Relaxed structures: P21/c Ag2SiS3(001) on F-43m BeS(100)

1 cell of Ag2SiS3(001) on 4 of BeS(100), with [010] along [01-1]; the film is strained by +4.4% and +4.1% in the plane and −5.3% along its normal. The learned potential PET-MAD placed the film on the substrate, for up to three pairs of terminations. DFT then relaxed up to 6 Å on each side of the interface, with the rest of the substrate held and the rest of the film rigid, and the same atoms of each slab alone.

The interface (16 Ag, 32 Be, 56 S and 8 Si atoms), relaxed in r2SCAN+rVV10:
112
Lattice="0 6.8798 0 -6.8798 0 0 0 0 53.76" pbc="T T F"
Be 0 0.002 6.926
Be -3.439 3.442 6.926
S -3.439 1.583 7.091
S -0.003 1.859 7.09
S 0 5.022 7.091
S -3.442 5.299 7.09
Be -5.161 1.719 8.342
Be -1.719 1.717 8.344
Be -5.159 5.156 8.344
Be -1.721 5.159 8.342
S -5.154 3.439 9.568
S -1.726 3.438 9.567
S -5.165 6.878 9.567
S -1.714 6.878 9.568
Be -3.439 0 10.777
Be 0 0 10.786
Be -3.44 3.44 10.786
Be 0 3.44 10.777
S -3.44 1.72 11.981
S 0 1.72 11.981
S -3.44 5.16 11.981
S 0 5.16 11.981
Be -5.16 1.72 13.197
Be -1.72 1.72 13.197
Be -5.16 5.16 13.197
Be -1.72 5.16 13.197
S -5.16 0 14.413
S -1.72 0 14.413
S -5.16 3.44 14.413
S -1.72 3.44 14.413
Be -3.44 0 15.629
Be 0 0 15.629
Be -3.44 3.44 15.629
Be 0 3.44 15.629
S -3.44 1.72 16.845
S 0 1.72 16.845
S -3.44 5.16 16.845
S 0 5.16 16.845
Be -5.16 1.72 18.061
Be -1.72 1.72 18.061
Be -5.16 5.16 18.061
Be -1.72 5.16 18.061
S -5.16 0 19.278
S -1.72 0 19.278
S -5.16 3.44 19.278
S -1.72 3.44 19.278
Be -3.437 0.002 20.492
Be -3.438 3.44 20.486
Be -0.003 3.439 20.49
Be -0.001 6.878 20.488
S -3.434 1.727 21.706
S -0.006 1.715 21.702
S -3.435 5.155 21.699
S -0.005 5.16 21.702
Be -5.165 1.724 22.901
Be -1.715 1.729 22.93
Be -5.157 5.148 22.899
Be -1.723 5.158 22.92
S -5.137 3.435 24.126
S -5.177 6.869 24.112
S -1.72 6.875 24.148
S -1.721 3.453 24.162
Be -3.452 0.109 25.073
Be -6.866 3.475 25.098
Ag -6.849 0.119 25.983
Ag -3.44 3.313 26.046
S -3.734 0.759 26.975
S -6.545 3.195 27.082
S -2.914 4.355 28.302
Si -2.711 6.539 28.423
S -0.515 6.522 28.353
Si -0.733 4.333 28.456
Ag -5.23 1.914 29.957
S -3.433 0.305 30.297
S -0.003 3.675 30.338
Ag -1.92 2.13 31.295
Ag -5.213 5.567 31.29
S -0.332 0.24 32.267
S -3.417 4.021 32.357
Ag -0.98 4.678 32.834
S -4.029 0.831 33.819
Si -6.208 0.913 33.992
Si -4.112 3.007 34.052
S -6.292 3.089 34.222
Ag -2.458 6.12 35.206
S -0.023 6.778 35.686
S -3.107 3.681 35.776
Ag -1.518 1.794 36.749
Ag -5.104 5.233 36.757
S -3.516 0.24 37.728
S -6.602 3.341 37.817
Ag -4.168 2.68 38.298
S -0.334 6.53 39.28
Si -0.417 4.355 39.512
Si -2.513 6.447 39.454
S -2.596 4.271 39.684
Ag -5.646 1.238 40.671
S -3.208 0.582 41.148
S -6.292 3.68 41.236
Ag -1.411 2.13 42.217
Ag -4.704 5.567 42.212
S -6.714 0.239 43.21
S -2.992 3.972 43.28
Ag -0.597 4.723 43.541
S -3.636 0.918 44.922
Si -5.798 1.003 44.949
Si -3.776 3.073 45.009
S -5.958 3.166 45.046
Ag -1.457 5.547 46.222
S -6.551 0.203 46.755
S -3.04 3.826 46.847
Ag -4.77 5.483 46.822

The strained slab of P21/c Ag2SiS3(001) alone (16 Ag, 24 S and 8 Si atoms), relaxed in r2SCAN+rVV10:
48
Lattice="0 6.8798 0 -6.8798 0 0 0 0 33.6" pbc="T T F"
S -3.625 0.356 6.706
Ag -1.906 2.031 6.701
S -0.109 3.611 6.795
Ag -5.191 2.091 7.318
Si -2.868 6.518 8.547
S -0.68 6.594 8.501
Si -0.842 4.422 8.605
S -3.006 4.357 8.671
Ag -6.072 1.251 9.996
S -3.649 0.554 10.27
S -6.786 3.669 10.341
Ag -1.922 2.124 11.338
Ag -5.215 5.561 11.333
S -0.334 0.234 12.311
S -3.42 4.016 12.401
Ag -0.983 4.672 12.878
S -4.031 0.825 13.863
Si -6.21 0.907 14.036
Si -4.114 3.001 14.095
S -6.294 3.083 14.266
Ag -2.46 6.114 15.25
S -0.025 6.772 15.73
S -3.11 3.675 15.82
Ag -1.521 1.788 16.793
Ag -5.106 5.227 16.8
S -3.519 0.234 17.772
S -6.604 3.335 17.861
Ag -4.17 2.674 18.342
S -0.336 6.524 19.324
Si -2.515 6.441 19.498
Si -0.419 4.349 19.556
S -2.599 4.265 19.727
Ag -5.648 1.232 20.715
S -3.21 0.576 21.192
S -6.294 3.675 21.28
Ag -1.413 2.124 22.261
Ag -4.706 5.561 22.256
S -6.716 0.233 23.254
S -2.994 3.966 23.323
Ag -0.599 4.717 23.585
S -3.638 0.912 24.966
Si -5.8 0.997 24.993
Si -3.778 3.067 25.052
S -5.96 3.16 25.09
Ag -1.459 5.541 26.265
S -6.553 0.197 26.799
S -3.042 3.82 26.891
Ag -4.772 5.477 26.866

The interface (16 Ag, 32 Be, 56 S and 8 Si atoms), relaxed in r2SCAN+rVV10:
112
Lattice="0 6.8798 0 -6.8798 0 0 0 0 53.76" pbc="T T F"
Be 0 0.002 6.951
Be -3.439 3.442 6.951
S -3.439 1.583 7.117
S -0.003 1.859 7.115
S 0 5.022 7.117
S -3.442 5.299 7.115
Be -5.161 1.719 8.367
Be -1.719 1.717 8.369
Be -5.159 5.156 8.369
Be -1.721 5.159 8.367
S -5.154 3.439 9.593
S -1.726 3.438 9.592
S -5.165 6.878 9.592
S -1.714 6.878 9.593
Be -3.439 0 10.802
Be 0 0 10.81
Be -3.44 3.44 10.81
Be 0 3.44 10.802
S -3.44 1.72 12.005
S 0 1.72 12.005
S -3.44 5.16 12.005
S 0 5.16 12.005
Be -5.16 1.72 13.222
Be -1.72 1.72 13.222
Be -5.16 5.16 13.222
Be -1.72 5.16 13.222
S -5.16 0 14.438
S -1.72 0 14.438
S -5.16 3.44 14.438
S -1.72 3.44 14.438
Be -3.44 0 15.654
Be 0 0 15.654
Be -3.44 3.44 15.654
Be 0 3.44 15.654
S -3.44 1.72 16.87
S 0 1.72 16.87
S -3.44 5.16 16.87
S 0 5.16 16.87
Be -5.16 1.72 18.086
Be -1.72 1.72 18.086
Be -5.16 5.16 18.086
Be -1.72 5.16 18.086
S -5.16 0 19.303
S -1.72 0 19.303
S -5.16 3.44 19.303
S -1.72 3.44 19.303
Be -3.445 0.004 20.516
Be -6.876 3.444 20.517
Be -3.443 3.44 20.514
Be -6.875 6.875 20.509
S -6.871 1.711 21.716
S -3.45 1.725 21.73
S -6.869 5.169 21.738
S -3.45 5.16 21.73
Be -1.707 1.706 22.91
Be -1.73 5.17 22.925
Be -5.176 1.725 22.953
Be -5.147 5.171 22.972
S -1.732 3.423 24.106
S -1.693 6.879 24.149
S -5.154 0.018 24.205
S -5.182 3.433 24.196
Be -3.417 0.211 25.107
Be -0.042 3.652 25.094
Ag -3.402 3.224 25.963
Ag -6.852 0.166 26.085
S -0.399 4.531 26.904
S -2.921 0.652 27.035
S -6.326 1.359 28.278
Si -6.263 3.556 28.431
S -4.063 3.674 28.419
Si -4.168 1.464 28.507
Ag -2.418 5.271 29.952
S -3.458 0.685 30.336
S -0.126 4.25 30.269
Ag -1.825 2.551 31.269
Ag -5.412 5.993 31.274
S -3.824 4.103 32.246
S -0.03 1.005 32.337
Ag -4.473 1.662 32.814
S -0.641 4.694 33.799
Si -2.82 4.776 33.971
Si -0.725 6.87 34.031
S -2.904 0.072 34.202
Ag -5.95 3.103 35.185
S -3.515 3.761 35.666
S -6.6 0.664 35.755
Ag -1.717 2.217 36.736
Ag -5.011 5.657 36.729
S -0.129 4.104 37.708
S -3.214 0.324 37.796
Ag -0.78 6.543 38.277
S -3.826 3.514 39.259
Si -6.006 3.431 39.433
Si -3.909 1.338 39.491
S -6.089 1.254 39.663
Ag -2.258 5.102 40.651
S -6.7 4.446 41.127
S -2.905 0.664 41.215
Ag -1.316 2.551 42.191
Ag -4.903 5.993 42.197
S -3.339 4.117 43.169
S -6.483 0.931 43.268
Ag -4.096 1.725 43.527
S -0.326 4.732 44.908
Si -2.485 4.88 44.945
Si -0.372 0.03 45.013
S -2.543 0.182 45.037
Ag -5.376 2.861 45.922
S -3.319 4.047 46.686
S -6.45 0.783 46.806
Ag -4.816 5.92 46.794

The strained slab of P21/c Ag2SiS3(001) alone (16 Ag, 24 S and 8 Si atoms), relaxed in r2SCAN+rVV10:
48
Lattice="0 6.8798 0 -6.8798 0 0 0 0 33.6" pbc="T T F"
Ag -1.897 2.36 6.713
S -0.285 4.127 6.721
S -3.536 0.61 6.811
Ag -1.771 5.933 7.343
S -4.212 3.604 8.509
Si -4.287 1.421 8.617
Si -6.392 3.439 8.565
S -6.443 1.272 8.692
Ag -2.697 5.107 10.007
S -0.281 4.383 10.278
S -3.373 0.657 10.36
Ag -1.831 2.531 11.344
Ag -5.418 5.973 11.349
S -3.83 4.083 12.322
S -0.036 0.985 12.412
Ag -4.479 1.642 12.889
S -0.647 4.674 13.874
Si -2.827 4.756 14.046
Si -0.731 6.85 14.106
S -2.91 0.052 14.277
Ag -5.956 3.083 15.26
S -3.521 3.741 15.741
S -6.606 0.644 15.831
Ag -1.723 2.197 16.811
Ag -5.017 5.637 16.804
S -0.135 4.083 17.783
S -3.22 0.304 17.871
Ag -0.786 6.523 18.352
S -3.833 3.494 19.334
Si -6.012 3.41 19.508
Si -3.915 1.318 19.567
S -6.095 1.234 19.738
Ag -2.264 5.082 20.726
S -6.706 4.425 21.202
S -2.911 0.644 21.29
Ag -1.322 2.531 22.266
Ag -4.909 5.973 22.272
S -3.345 4.096 23.244
S -6.489 0.911 23.343
Ag -4.102 1.704 23.602
S -0.332 4.712 24.983
Si -2.491 4.86 25.02
Si -0.378 0.01 25.088
S -2.549 0.162 25.112
Ag -5.382 2.84 25.997
S -3.326 4.026 26.761
S -6.456 0.763 26.881
Ag -4.822 5.9 26.869

The interface (16 Ag, 32 Be, 56 S and 8 Si atoms), relaxed in r2SCAN+rVV10:
112
Lattice="0 6.8798 0 -6.8798 0 0 0 0 56" pbc="T T F"
S -3.443 1.724 7.282
S -0.003 5.164 7.282
Be -4.734 1.718 8.706
Be -2.154 1.718 8.707
Be -5.594 5.158 8.707
Be -1.294 5.158 8.706
S -5.16 3.438 9.798
S -1.725 3.438 9.8
S -5.164 6.878 9.8
S -1.72 6.878 9.798
Be -0.003 0.022 11.025
Be -0.002 3.415 11.021
Be -3.442 3.462 11.025
Be -3.442 6.855 11.021
S -3.44 1.717 12.218
S 0 1.721 12.241
S -3.44 5.16 12.241
S 0 5.157 12.218
Be -5.16 1.72 13.438
Be -1.72 1.72 13.438
Be -5.16 5.16 13.438
Be -1.72 5.16 13.438
S -5.16 0 14.654
S -1.72 0 14.654
S -5.16 3.44 14.654
S -1.72 3.44 14.654
Be -3.44 0 15.87
Be 0 0 15.87
Be -3.44 3.44 15.87
Be 0 3.44 15.87
S -3.44 1.72 17.087
S 0 1.72 17.087
S -3.44 5.16 17.087
S 0 5.16 17.087
Be -5.16 1.72 18.303
Be -1.72 1.72 18.303
Be -5.16 5.16 18.303
Be -1.72 5.16 18.303
S -5.16 0 19.519
S -1.72 0 19.519
S -5.16 3.44 19.519
S -1.72 3.44 19.519
Be -3.44 0 20.735
Be 0 0 20.735
Be -3.44 3.44 20.735
Be 0 3.44 20.735
S -3.441 1.723 21.947
S -6.875 5.156 21.946
S -6.874 1.723 21.958
S -3.443 5.156 21.958
Be -5.139 1.724 23.173
Be -1.734 1.728 23.161
Be -1.702 5.149 23.158
Be -5.177 5.151 23.174
S -5.15 3.436 24.425
S -1.706 3.44 24.405
S -5.162 6.878 24.396
S -1.723 6.876 24.366
Be -0.02 0.38 25.492
Be -3.419 3.805 25.539
Be -3.427 6.497 25.493
Be -6.868 3.075 25.561
S -0.098 1.691 26.894
S -3.385 5.178 26.892
Ag -5.181 0.161 28.246
S -0.016 5.273 28.52
S -3.18 1.599 28.656
Ag -2.205 6.235 29.353
S -6.26 2.296 30.308
Si -6.138 4.473 30.306
Si -4.084 2.371 30.387
S -3.964 4.543 30.51
Ag -0.948 0.736 31.685
S -0.199 5.234 32.028
S -3.338 1.456 32.137
Ag -1.788 3.486 33.108
Ag -5.226 6.779 33.102
S -6.778 1.898 34.08
S -3.68 4.984 34.17
Ag -4.336 2.546 34.647
S -0.489 5.595 35.632
Si -0.571 0.894 35.805
Si -2.665 5.678 35.865
S -2.747 0.978 36.035
Ag -5.778 4.024 37.019
S -6.436 1.589 37.499
S -3.339 4.674 37.589
Ag -1.452 3.084 38.562
Ag -4.891 6.67 38.57
S -6.778 5.082 39.541
S -2.999 1.288 39.63
Ag -2.338 5.734 40.111
S -6.189 1.9 41.093
Si -4.013 1.983 41.325
Si -6.105 4.079 41.267
S -3.929 4.162 41.497
Ag -0.897 0.332 42.484
S -3.339 0.979 43.049
S -0.241 4.774 42.961
Ag -1.788 2.977 44.03
Ag -5.226 6.269 44.025
S -6.791 1.413 45.003
S -3.606 4.557 45.102
Ag -4.399 2.17 45.361
S -0.527 5.279 46.742
Si -0.675 0.559 46.778
Si -2.705 5.325 46.846
S -2.857 0.617 46.871
Ag -5.535 3.45 47.756
S -6.721 1.393 48.519
Ag -1.715 2.89 48.628
S -3.458 4.524 48.639
